Relaxed structures: Fm-3m NaCl(100) on C2221 BaNb2O6(021)

6 cells of NaCl(100) on 1 of BaNb2O6(021), with [01-1] along [100]; the film is strained by +1.7% and −1.3% in the plane and +0.2% along its normal. The learned potential PET-MAD placed the film on the substrate, for up to three pairs of terminations. DFT then relaxed up to 6 Å on each side of the interface, with the rest of the substrate held and the rest of the film rigid, and the same atoms of each slab alone.

The strained slab of Fm-3m NaCl(100) alone (42 Cl and 42 Na atoms), relaxed in r2SCAN+rVV10:
84
Lattice="7.7481 0 0 -3.8741 11.9725 0 0 0 30.24" pbc="T T F"
Cl 0.339 0.525 6.733
Cl 4.211 0.523 6.733
Cl 0.346 4.513 6.732
Cl 4.221 4.511 6.731
Cl 0.338 8.504 6.734
Cl 4.217 8.502 6.732
Na 2.289 2.525 6.84
Na 6.162 2.51 6.832
Na -1.594 6.506 6.839
Na 2.284 6.508 6.839
Na -1.595 10.501 6.839
Na 2.277 10.496 6.84
Na 0.34 0.524 9.534
Na 4.209 0.523 9.532
Na 0.34 4.513 9.532
Na 4.217 4.509 9.534
Na 0.339 8.506 9.536
Na 4.214 8.503 9.54
Cl 2.276 2.519 9.57
Cl 6.15 2.516 9.571
Cl -1.598 6.509 9.57
Cl 2.278 6.505 9.571
Cl -1.601 10.5 9.572
Cl 2.274 10.498 9.569
Cl 0.337 0.525 12.338
Cl 4.211 0.525 12.338
Na 2.274 2.52 12.338
Na 6.148 2.52 12.338
Cl 0.337 4.516 12.338
Cl 4.211 4.516 12.338
Na -1.6 6.511 12.338
Na 2.274 6.511 12.338
Cl 0.337 8.506 12.338
Cl 4.211 8.506 12.338
Na -1.6 10.502 12.338
Na 2.274 10.502 12.338
Na 0.337 0.525 15.118
Na 4.211 0.525 15.118
Cl 2.274 2.52 15.118
Cl 6.148 2.52 15.118
Na 0.337 4.516 15.118
Na 4.211 4.516 15.118
Cl -1.6 6.511 15.118
Cl 2.274 6.511 15.118
Na 0.337 8.506 15.118
Na 4.211 8.506 15.118
Cl -1.6 10.502 15.118
Cl 2.274 10.502 15.118
Cl 0.337 0.525 17.898
Cl 4.211 0.525 17.898
Na 2.274 2.52 17.898
Na 6.148 2.52 17.898
Cl 0.337 4.516 17.898
Cl 4.211 4.516 17.898
Na -1.6 6.511 17.898
Na 2.274 6.511 17.898
Cl 0.337 8.506 17.898
Cl 4.211 8.506 17.898
Na -1.6 10.502 17.898
Na 2.274 10.502 17.898
Na 0.348 0.529 20.696
Na 4.223 0.529 20.696
Cl 2.277 2.519 20.665
Cl 6.151 2.519 20.665
Na 0.348 4.52 20.696
Na 4.223 4.52 20.696
Cl -1.597 6.51 20.665
Cl 2.277 6.51 20.665
Na 0.348 8.511 20.696
Na 4.223 8.511 20.696
Cl -1.597 10.501 20.665
Cl 2.277 10.501 20.665
Na 2.278 2.518 23.403
Na 6.152 2.518 23.403
Na -1.596 6.509 23.403
Na 2.278 6.509 23.403
Na -1.596 10.5 23.403
Na 2.278 10.5 23.403
Cl 0.34 0.521 23.509
Cl 4.214 0.521 23.509
Cl 0.34 4.512 23.509
Cl 4.214 4.512 23.509
Cl 0.34 8.503 23.509
Cl 4.214 8.503 23.509
